Relaxed structures: P63/mmc MoSe2(0001) on Fd-3m Ge(100)

5 cells of MoSe2(0001) on 3 of Ge(100), with [1-100] along [001]; the film is strained by +2.6% and −1.3% in the plane and +0.0% along its normal. The learned potential PET-MAD placed the film on the substrate, for up to three pairs of terminations. DFT then relaxed up to 6 Å on each side of the interface, with the rest of the substrate held and the rest of the film rigid, and the same atoms of each slab alone.

The strained slab of P63/mmc MoSe2(0001) alone (20 Mo and 40 Se atoms), relaxed in r2SCAN+rVV10:
60
Lattice="4.0008 4.0008 0 -8.0016 4.0008 0 0 0 38.4" pbc="T T F"
Se -1.762 1.374 7.697
Se 1.438 2.175 7.697
Se -4.163 3.775 7.697
Se -0.962 4.575 7.697
Se -3.363 6.975 7.697
Mo -3.619 1.918 9.345
Mo -0.418 2.718 9.345
Mo 2.782 3.519 9.345
Mo -6.02 4.319 9.345
Mo -2.819 5.119 9.345
Se -1.762 1.375 10.995
Se 1.438 2.175 10.994
Se -4.163 3.775 10.995
Se -0.962 4.575 10.995
Se -3.362 6.976 10.995
Se -3.614 1.928 14.267
Se -0.413 2.728 14.267
Se 2.787 3.528 14.267
Se -6.014 4.328 14.267
Se -2.814 5.128 14.267
Mo -1.757 1.384 15.921
Mo 1.444 2.184 15.921
Mo -4.157 3.784 15.921
Mo -0.957 4.585 15.921
Mo -3.357 6.985 15.921
Se -3.615 1.928 17.575
Se -0.414 2.728 17.575
Se 2.787 3.528 17.575
Se -6.015 4.328 17.575
Se -2.815 5.128 17.575
Se -1.752 1.382 20.828
Se 1.449 2.183 20.828
Se -4.152 3.783 20.828
Se -0.952 4.583 20.828
Se -3.352 6.984 20.828
Mo -3.609 1.927 22.481
Mo -0.408 2.727 22.481
Mo 2.792 3.527 22.481
Mo -6.009 4.327 22.481
Mo -2.809 5.127 22.481
Se -1.75 1.382 24.134
Se 1.45 2.182 24.134
Se -4.151 3.783 24.134
Se -0.95 4.583 24.134
Se -3.351 6.983 24.134
Se -3.615 1.931 27.432
Se -0.415 2.732 27.432
Se 2.786 3.532 27.432
Se -6.016 4.332 27.432
Se -2.815 5.132 27.432
Mo -1.758 1.388 29.075
Mo 1.443 2.188 29.075
Mo -4.158 3.789 29.075
Mo -0.958 4.589 29.075
Mo -3.358 6.989 29.075
Se -3.614 1.932 30.724
Se -0.413 2.732 30.724
Se 2.788 3.532 30.724
Se -6.014 4.332 30.724
Se -2.813 5.132 30.724
